Relaxed structures from a DFT study of the aqueous oxidation of the Si-Si bond of SiH(SiH3)F-SiH3 (a cluster model of silicon) by H2O2; 3 further explicit waters, multistep oxidation

They can include metastable forms and fragments. Learned potentials proposed many of the starting structures.

The reactants' complex (1 F, 15 H, 5 O and 3 Si atoms, singlet), relaxed in B3LYP-D4 in a continuum of water:
24
pbc="F F F"
F -2.056 0.6 3.102
Si -1.026 0.785 1.802
Si -1.926 -0.624 0.147
Si -1.066 3.081 1.307
O 0.726 1.171 -0.11
O 2.085 0.945 0.301
O 0.811 0.078 -2.518
O 2.041 -1.693 0.762
O 1.119 -2.552 -1.717
H 0.26 0.312 2.361
H -3.306 -1.029 0.532
H -1.113 -1.856 -0.022
H -1.999 0.078 -1.16
H -1.435 3.304 -0.114
H 0.253 3.712 1.569
H -2.081 3.771 2.153
H 0.706 0.801 -1.045
H 0.279 -3.037 -1.659
H 0.888 -0.885 -2.32
H -0.021 0.171 -3.006
H 1.365 -1.912 1.422
H 1.7 -2.066 -0.084
H 2.086 -0.03 0.529
H 1.709 -3.126 -2.231

The products' complex (1 F, 15 H, 5 O and 3 Si atoms, singlet), relaxed in B3LYP-D4 in a continuum of water:
24
pbc="F F F"
F 1.825 3.149 -1.305
Si 1.404 1.818 -0.431
Si 0.422 2.634 1.536
Si -1.148 0.657 -1.931
O 1.368 -2.217 -0.823
O 0.368 1.013 -1.401
O -1.59 -1.203 1.526
O 0.974 -0.378 1.176
O -1.229 -3.06 -0.465
H 2.68 1.087 -0.327
H -0.908 2.011 1.746
H 0.236 4.109 1.456
H 1.294 2.341 2.702
H -2.111 0.738 -0.807
H -1.14 -0.711 -2.492
H -1.539 1.626 -2.984
H 2.015 -2.885 -0.551
H -0.292 -2.814 -0.672
H -1.573 -1.87 0.794
H -2.189 -0.506 1.218
H 0.039 -0.632 1.393
H 1.347 -1.561 -0.084
H -1.723 -2.862 -1.275
H 1.473 -0.485 1.999

An intermediate (1 F, 15 H, 5 O and 3 Si atoms, singlet), relaxed in B3LYP-D4 in a continuum of water:
24
pbc="F F F"
F 2.474 2.003 0.543
Si 1.227 1.102 -0.321
Si 1.285 -0.567 1.342
Si 2.629 0.915 -2.203
O 0.038 -1.07 -1.667
O -0.256 0.291 -1.268
O -2.595 -2.435 0.663
O -2.369 0.078 -0.012
O -1.991 1.459 2.177
H 0.248 2.222 -0.205
H 0.235 -1.618 1.246
H 1.153 0.055 2.692
H 2.604 -1.266 1.334
H 1.965 0.402 -3.434
H 3.782 0.012 -1.918
H 3.216 2.244 -2.545
H 0.034 -1.002 -2.638
H -1.611 0.921 2.891
H -1.707 -2.757 0.891
H -2.883 -2.999 -0.073
H -2.469 -0.9 0.236
H -1.45 0.18 -0.574
H -1.317 2.134 1.994
H -2.241 0.595 0.849
